Relaxed crystal structures

Al2Si4O11 (P-1), relaxed in PBE:
{"group": "P-1", "cell": {"a": 5.248, "b": 5.247, "c": 10.29, "alpha": 85.73, "beta": 80.36, "gamma": 61.38}, "sites": [["Al", "2i", 0.1868, 0.1866, 0], ["Si", "2i", 0.2159, 0.5183, 0.7268], ["Si", "2i", 0.4301, 0.128, 0.2734], ["O", "1a", 0, 0, 0], ["O", "2i", 0.0835, 0.2852, 0.338], ["O", "2i", 0.1116, 0.4915, 0.8854], ["O", "2i", 0.3944, 0.1926, 0.6618], ["O", "2i", 0.4256, 0.6707, 0.7009], ["O", "2i", 0.4548, 0.0745, 0.1147]]}

Ta2SiO7 (P21), relaxed in PBE:
{"group": "P2_1", "cell": {"a": 10.09, "b": 4.929, "c": 5.599, "beta": 97.74}, "sites": [["Ta", "2a", 0.1384, 0, 0.6137], ["Ta", "2a", 0.1362, 0.4977, 0.117], ["Si", "2a", 0.4063, 0.7705, 0.9757], ["O", "2a", 0.3081, 0.8436, 0.725], ["O", "2a", 0.3086, 0.6709, 0.17], ["O", "2a", 0.1751, 0.2928, 0.8568], ["O", "2a", 0.1849, 0.21, 0.3612], ["O", "2a", 0.0533, 0.8112, 0.9101], ["O", "2a", 0.0556, 0.6873, 0.4123], ["O", "2a", 0.4906, 0.0341, 0.082]]}

Hf2Ta2Si2O13 (C2), relaxed in PBE:
{"group": "C2", "cell": {"a": 18.484, "b": 5.271, "c": 5.725, "beta": 96.18}, "sites": [["Hf", "4c", 0.1799, 0, 0.8917], ["Ta", "4c", 0.1832, 0.4664, 0.5516], ["Si", "4c", 0.0862, 0.4905, 0.0373], ["O", "2a", 0, 0.5506, 0], ["O", "4c", 0.1055, 0.1907, 0.0421], ["O", "4c", 0.1227, 0.6101, 0.289], ["O", "4c", 0.1252, 0.6436, 0.8244], ["O", "4c", 0.1328, 0.1726, 0.5841], ["O", "4c", 0.2419, 0.8156, 0.6234], ["O", "4c", 0.2441, 0.3301, 0.8628]]}

HfO2 (Pbcn), relaxed in PBE:
{"group": "Pbcn", "cell": {"a": 4.93, "b": 5.805, "c": 5.267}, "sites": [["Hf", "4c", 0, 0.1759, 0.25], ["O", "8d", 0.2754, 0.3907, 0.421]]}

Hf2SiO6 (C2/c), relaxed in PBE:
{"group": "C2/c", "cell": {"a": 5.628, "b": 14.854, "c": 6.12, "beta": 122.05}, "sites": [["Hf", "4e", 0, 0.0294, 0.25], ["Hf", "4e", 0, 0.6678, 0.25], ["Si", "4e", 0, 0.3226, 0.25], ["O", "8f", 0.1851, 0.0655, 0.0391], ["O", "8f", 0.3315, 0.1166, 0.4871], ["O", "8f", 0.6887, 0.2329, 0.6647]]}

HfZrSiO6 (C2/c), relaxed in PBE:
{"group": "C2/c", "cell": {"a": 5.627, "b": 14.87, "c": 6.14, "beta": 121.88}, "sites": [["Zr", "4e", 0, 0.0289, 0.25], ["Hf", "4e", 0, 0.6681, 0.25], ["Si", "4e", 0, 0.3226, 0.25], ["O", "8f", 0.1843, 0.0662, 0.039], ["O", "8f", 0.3344, 0.1165, 0.4883], ["O", "8f", 0.6899, 0.2332, 0.6663]]}

Zr2SiO6 (C2/c), relaxed in PBE:
{"group": "C2/c", "cell": {"a": 5.648, "b": 14.91, "c": 6.146, "beta": 121.91}, "sites": [["Zr", "4e", 0, 0.0291, 0.25], ["Zr", "4e", 0, 0.6681, 0.25], ["Si", "4e", 0, 0.3229, 0.25], ["O", "8f", 0.1838, 0.0658, 0.0388], ["O", "8f", 0.3331, 0.1164, 0.4888], ["O", "8f", 0.6888, 0.2328, 0.6662]]}

HfZrSiO6 (C2), relaxed in PBE:
{"group": "C2", "cell": {"a": 5.638, "b": 14.883, "c": 6.133, "beta": 121.98}, "sites": [["Zr", "2a", 0, 0.0293, 0], ["Hf", "2b", 0, 0.9708, 0.5], ["Zr", "2a", 0, 0.6683, 0], ["Hf", "2b", 0, 0.3325, 0.5], ["Si", "2a", 0, 0.3237, 0], ["Si", "2b", 0, 0.6782, 0.5], ["O", "4c", 0.1839, 0.0659, 0.7877], ["O", "4c", 0.815, 0.9345, 0.7098], ["O", "4c", 0.3325, 0.1173, 0.2382], ["O", "4c", 0.6679, 0.8843, 0.2623], ["O", "4c", 0.6893, 0.2339, 0.4164], ["O", "4c", 0.3121, 0.7681, 0.0858]]}
